Relaxed structures from a DFT study of interstitial Mg in InAl7N8 (Cm)

They can include metastable forms and reference structures, such as a clean host or a free molecule. Learned potentials proposed many of the starting structures, and made any amorphous part.

A periodic cell (Al28In4MgN32, charge +1, net moment 1 μB), relaxed in DD-RSH-CAM:
65
Lattice="-5.0701 6.3149 5.4776 5.0701 6.3149 -5.4776 -5.1002 6.3149 -5.4806" pbc="T T T"
Al -0.158 11.167 -8.09
N -0.691 9.472 -7.461
Al -2.607 9.472 -7.291
Al -2.542 12.676 -7.281
Al -2.596 15.786 -7.268
N -0.624 12.703 -7.242
N -2.958 6.307 -5.467
N 1.938 6.344 -5.462
N -3.148 9.472 -5.454
In 0.019 9.472 -5.474
N 2.125 9.472 -5.467
N -2.958 12.636 -5.467
In -5.069 12.666 -5.474
Al 0.011 6.333 -5.422
Al -5.106 9.471 -5.429
N -2.839 15.786 -5.386
Al -2.361 14.134 -4.556
N -0.661 7.783 -4.48
Al -2.536 7.886 -4.549
Al 2.556 7.914 -4.509
N -5.743 7.984 -4.48
N -5.743 10.959 -4.48
Al -2.536 11.057 -4.549
N -0.661 11.161 -4.48
N -5.773 14.346 -4.419
N -5.773 17.227 -4.419
Mg -4.188 15.786 -3.946
N -3.233 4.678 -2.769
N -3.216 7.871 -2.756
N -3.216 11.072 -2.756
N -3.233 14.265 -2.769
Al 0.015 4.76 -2.674
N 1.925 4.769 -2.67
Al -5.114 7.92 -2.745
Al -0.034 7.874 -2.735
N 1.886 7.896 -2.701
Al -5.114 11.023 -2.745
Al -0.034 11.069 -2.735
Al -5.228 14.091 -2.613
N -5.762 9.472 -1.974
Al -2.628 9.472 -1.992
N -0.727 6.317 -1.944
N -0.71 9.472 -1.923
N -0.727 12.626 -1.944
Al -2.459 3.157 -1.781
N -0.561 3.157 -1.803
Al -2.609 6.302 -1.844
Al -7.612 12.582 -1.803
N -5.694 12.555 -1.764
Al -2.609 12.641 -1.845
Al -0.914 9.472 -0.109
N -3.132 6.284 0.016
In -5.062 9.472 -0.015
N -2.83 9.472 -0.03
In -10.139 12.592 0.004
Al -5.059 6.295 0.055
Al -7.431 11.124 0.922
Al -2.514 4.714 0.968
N -5.59 7.76 1.043
Al -2.601 7.817 1.008
Al -2.601 11.126 1.008
N -5.59 11.183 1.043
N -3.184 4.732 2.777
Al -5.055 7.868 2.804
N -3.145 7.859 2.808

A periodic cell (Al28In4MgN32, charge +1, net moment 1 μB), relaxed in DD-RSH-CAM:
65
Lattice="-5.0701 6.3149 5.4776 5.0701 6.3149 -5.4776 -5.1002 6.3149 -5.4806" pbc="T T T"
Al -0.081 11.034 -8.15
N -0.754 9.454 -7.424
Al -2.821 15.627 -7.417
Al -2.638 9.503 -7.316
Al -2.529 12.604 -7.314
N -0.616 12.638 -7.285
N 1.971 6.32 -5.461
N -3.161 9.466 -5.468
In -0.004 9.469 -5.476
In -5.067 12.615 -5.498
N -2.966 12.645 -5.488
N -3.168 15.842 -5.471
Al 0.058 6.314 -5.398
Al -5.114 9.473 -5.445
N 2.103 9.469 -5.424
Al -0.036 12.648 -5.433
Al -2.52 11.062 -4.557
N -0.674 7.767 -4.49
Al -2.547 7.881 -4.538
Al 2.564 7.888 -4.533
N -5.735 8.004 -4.47
N -5.725 10.94 -4.471
N -0.647 11.168 -4.479
Al -2.536 14.233 -4.543
N -5.695 14.287 -4.45
N -5.707 17.275 -4.439
N 1.827 7.77 -2.773
Al -5.019 10.986 -2.759
N -3.13 11.031 -2.754
Al -0.063 4.748 -2.734
N 1.873 4.753 -2.738
Al -0.073 7.829 -2.749
Al -5.137 7.921 -2.713
N -3.197 7.913 -2.714
Al -0.02 11.085 -2.738
Al -5.095 14.216 -2.709
N -3.179 14.228 -2.704
N -3.255 4.715 -2.574
N -5.964 9.466 -1.992
N -0.697 12.645 -1.974
N -0.752 6.301 -1.948
Al -7.722 12.811 -1.921
Al -2.512 3.144 -1.766
N -0.604 3.164 -1.806
Al -2.628 6.333 -1.77
Al -2.463 9.476 -1.844
N -0.526 9.462 -1.847
N -5.737 12.601 -1.804
Al -2.583 12.623 -1.847
Mg -6.71 11.012 -0.874
In -4.876 9.447 -0.015
N -2.754 9.448 0.009
Al -0.066 9.473 0.047
N -8.054 12.589 -0.027
In -0.008 12.637 -0.014
N -3.143 6.324 0.069
Al -2.502 4.735 0.977
N -5.733 7.824 0.984
Al -2.461 7.886 0.951
Al -2.487 11.049 0.952
N -5.867 11.153 1.012
Al -7.787 11.066 1.173
Al -5.137 7.915 2.728
N -3.225 7.97 2.706
N -3.159 4.778 2.812
